Relaxed surfaces of PSeSBrZn4 (I-4)

Miller indices refer to the conventional cell with roughly a = 5.6 Å, c = 11.2 Å. A slab's termination, or an adsorbate's site, needn't be the most stable one. Unless it was free, the lattice is the bulk crystal's, which may come from another functional.

A (102) slab (6 Br, 6 P, 6 S, 6 Se and 24 Zn atoms), relaxed in r2SCAN with the first 16 atoms held:
48
Lattice="5.6532 0 0 0 15.8315 0 0 0 24.2496" pbc="T T F"
Zn 1.501 0.034 10.927
S 2.827 1.939 11.187
P 2.827 5.897 11.187
Br 2.827 9.855 11.187
Zn 1.179 11.99 11.222
Se 2.827 13.813 11.187
Zn 1.648 3.95 11.344
Zn 1.326 7.615 11.256
Zn 4.327 5.931 12.906
Zn 4.005 2.056 13.2
Se 0 3.878 13.166
S 0 7.836 13.166
P 0 11.794 13.166
Zn 4.152 13.512 13.234
Br 0 15.752 13.166
Zn 4.475 9.847 13.323
P 2.949 9.92 6.828
Se 2.994 2.013 7.063
S 2.92 6.018 7.163
Br 2.792 13.871 7.252
Zn 2.006 4.066 7.64
Zn 1.89 8.059 7.593
Zn 1.597 0.241 7.748
Zn 1.682 11.467 7.784
Zn 4.319 9.924 8.648
Zn 4.139 1.743 9.229
Br 0.022 3.951 9.174
Zn 3.941 6.214 9.209
Se 0.024 7.946 9.194
S 5.618 11.842 9.213
P 5.603 15.82 9.238
Zn 4.437 13.854 9.29
Zn 1.427 11.846 14.959
P 2.827 1.865 15.136
Se 2.742 9.761 15.072
S 2.786 13.756 15.148
Br 2.88 5.824 15.176
Zn 1.335 3.59 15.27
Zn 1.093 7.879 15.271
Zn 1.637 15.795 15.47
Zn 4.551 13.913 16.546
Zn 4.555 1.92 16.593
Zn 4.351 9.13 16.641
Zn 5.007 5.821 16.905
Br 5.619 11.79 17.114
S 0.109 3.752 17.203
Se 0.086 15.744 17.335
P 0.268 7.801 17.43

A (110) slab (6 Br, 6 P, 6 S, 6 Se and 24 Zn atoms), relaxed in r2SCAN:
48
Lattice="7.9948 0 0 0 11.0816 0 0 0 25.9322" pbc="T T F"
S 1.568 8.086 6.566
Br 2.41 2.451 6.734
Zn 0.641 9.642 7.627
Zn 3.466 4.193 7.698
Zn 1.827 6.823 8.379
Se 7.914 5.341 8.772
Se 3.935 10.897 8.856
P 0.073 0.176 9.023
P 3.893 5.875 9.02
Zn 2.072 1.316 9.224
Zn 5.95 0.886 9.256
Zn 6.044 6.649 9.357
Br 5.908 2.836 10.943
S 2.038 2.887 10.943
Zn 3.689 4.513 10.89
S 6.038 8.369 10.943
Zn 7.859 9.882 10.898
Zn 0.274 4.471 10.968
Br 1.946 8.364 11.016
Zn 4.176 9.86 11.046
Zn 2.151 1.356 12.724
Zn 6.166 6.885 12.747
Se 7.984 0.157 12.943
P 3.988 0.011 12.968
P 0.009 5.552 12.964
Se 4.009 5.698 12.989
Zn 5.826 1.344 13.186
Zn 1.846 6.897 13.208
Br 2.052 2.824 14.916
Zn 7.817 4.319 14.887
S 5.954 2.828 14.989
Zn 4.133 4.341 15.034
S 1.959 8.427 14.989
Br 6.084 8.377 14.989
Zn 3.723 10.012 14.964
Zn 0.308 10.054 15.042
Zn 5.949 1.108 16.575
Zn 6.042 6.427 16.676
Zn 1.926 6.857 16.708
P 0.104 0.334 16.913
P 3.925 5.717 16.909
Se 0.062 5.356 17.076
Se 4.078 10.882 17.16
Zn 2.17 1.282 17.553
Zn 0.531 9.734 18.234
Zn 3.357 4.102 18.305
Br 1.587 7.992 19.198
S 2.429 2.545 19.366

A (103) slab (4 Br, 4 P, 4 S, 4 Se and 16 Zn atoms), relaxed in r2SCAN with the first 12 atoms held:
32
Lattice="5.6532 0 0 -2.8266 10.1295 0 0 0 25.9386" pbc="T T F"
Se 2.827 3.695 10.835
Zn 1.501 5.759 10.981
S 2.827 7.577 11.608
Zn 1.648 9.518 12.155
P 0 1.329 12.381
Zn 4.152 3 12.784
Br 0 5.211 13.155
Zn -1.648 7.298 13.606
Se 0 9.092 13.928
Zn 1.501 1.027 14.074
S 2.827 2.844 14.701
Zn 1.648 4.785 15.247
Br 2.874 4.539 6.962
Se 2.965 8.396 7.588
Zn 1.642 6.429 7.892
S 0.043 2.172 8.434
Zn 4.802 0.154 8.527
Zn 4.408 4.042 8.887
P -0.043 5.977 9.321
Zn -1.485 7.717 9.598
Br 0.015 9.919 10.077
Zn 1.04 2.081 10.473
P 2.795 6.743 15.477
Zn 1.316 8.438 15.897
Br 0.062 0.492 16.338
Zn 3.889 2.566 16.764
Se -0.129 4.456 16.955
Zn -1.19 6.771 16.964
S 0.168 8.252 17.919
Zn 2.193 0.202 17.981
Zn 1.375 3.271 18.24
P 3.078 2.06 18.883

A (101) slab (3 Br, 3 P, 3 S, 3 Se and 12 Zn atoms), relaxed in r2SCAN with the first 10 atoms held:
24
Lattice="5.6532 0 0 -2.8266 6.2201 0 0 0 28.2698" pbc="T T F"
Br 0 1.183 11.228
Zn 1.326 5.301 12.006
P 2.827 3.651 12.487
Zn 1.648 1.855 13.255
S 0 6.119 13.746
Zn -1.326 4.23 14.106
Se 0 2.367 15.005
Zn 4.005 0.65 15.618
Br 2.827 4.835 16.264
Zn 1.326 2.732 17.042
P -2.642 6.158 7.084
Zn 4.318 1.381 7.702
Zn 1.882 4.649 8.35
S 2.738 2.473 8.774
Zn 1.39 0.485 8.985
Se 0.012 4.915 9.894
Zn 4.04 3.178 10.651
P 2.874 1.127 17.522
Zn -1.119 5.642 18.499
S 0.004 3.578 18.756
Zn 4.352 1.603 19.25
Zn 1.806 4.1 20.037
Se -2.704 6.122 20.235
Br 2.932 2.36 21.217
